Relaxed surfaces of C3Zr4Pt2 (P-3m1)

Miller indices refer to the conventional cell with roughly a = 3.4 Å, c = 13.7 Å. A slab's termination, or an adsorbate's site, needn't be the most stable one. Unless it was free, the lattice is the bulk crystal's, which may come from another functional.

A (0001) slab (3 C, 2 Pt and 4 Zr atoms), relaxed in r2SCAN:
9
Lattice="3.311 0 0 -1.6555 2.8674 0 0 0 27.0914" pbc="T T F"
Pt 1.655 0.956 7.565
Zr 0 0 9.518
C 0 1.912 10.765
Zr 1.655 0.956 12.216
C 0 0 13.546
Zr 0 1.912 14.875
C 1.655 0.956 16.327
Zr 0 0 17.573
Pt 0 1.912 19.526
